Relaxed surfaces of Lu2Si2O7 (C2/m)

Miller indices refer to the conventional cell with roughly a = 6.8 Å, b = 8.8 Å, c = 4.7 Å, beta = 102.0°. A slab's termination, or an adsorbate's site, needn't be the most stable one. Unless it was free, the lattice is the bulk crystal's, which may come from another functional.

A (110) slab (4 Lu, 14 O and 4 Si atoms), relaxed in RPBE:
22
Lattice="4.8137 0 0 0.733 5.6191 0 0 0 24.7611" pbc="T T F"
O 2.31 1.865 7.546
O 4.633 5.137 7.79
Lu 0.785 3.238 8.182
Si 3.188 0.826 8.464
O 4.33 1.839 9.22
O 2.215 0.282 9.726
O 1.493 3.628 10.157
Si 2.399 4.836 10.855
Lu 4.842 2.215 11.372
O 3.657 4.143 11.664
O 0.715 0.131 11.859
O 3.366 1.485 12.902
O 1.157 3.092 13.097
Lu 4.786 5.021 13.389
Si 2.415 2.399 13.906
O 3.321 3.608 14.604
O 1.866 1.335 15.035
O 5.298 5.397 15.541
Si 0.893 0.79 16.297
Lu 4.029 3.997 16.579
O 4.995 2.099 16.971
O 2.504 5.37 17.216

A (110) slab with H added as an adsorbate (1 H, 8 Lu, 28 O and 8 Si atoms, net moment 0.1 μB), relaxed in RPBE with the first 28 atoms held:
45
Lattice="-4.0807 5.6191 0 -5.5468 -5.6191 0 0 0 24.7611" pbc="T T F"
O -7.318 1.865 6.296
O -2.504 1.865 6.296
O -5.728 -0.482 6.54
O -0.914 -0.482 6.54
Lu -4.762 -2.381 6.932
Lu -4.029 3.238 6.932
Si -6.439 0.826 7.214
Si -1.626 0.826 7.214
O -6.031 -3.78 7.97
O -5.298 1.839 7.97
O -7.413 0.282 8.476
O -2.599 0.282 8.476
O -4.054 -1.992 8.907
O -3.321 3.628 8.907
Si -7.962 -0.783 9.605
Si -3.148 -0.783 9.605
Lu -5.519 -3.405 10.122
Lu -4.786 2.215 10.122
O -6.703 -1.476 10.414
O -1.89 -1.476 10.414
O -8.912 0.131 10.609
O -4.099 0.131 10.609
O -6.262 1.485 11.652
O -1.448 1.485 11.652
O -4.39 -2.527 11.847
O -3.657 3.092 11.847
Lu -5.575 -0.598 12.139
Lu -0.761 -0.598 12.139
Si -2.38 2.427 12.64
Si -7.218 2.396 12.664
O -7.021 -2.001 13.351
O -2.236 -2.014 13.383
O -7.772 1.309 13.77
O -2.953 1.359 13.78
O -4.992 -0.268 14.32
O -0.27 -0.236 14.292
Si -8.74 0.77 15.047
Si -3.993 0.88 14.966
Lu -6.352 -1.668 15.382
Lu -5.558 3.952 15.369
O -5.393 -3.557 15.725
O -4.668 2.112 15.744
O -7.847 -0.255 15.956
O -3.043 -0.045 16.08
H -2.802 0.454 16.893
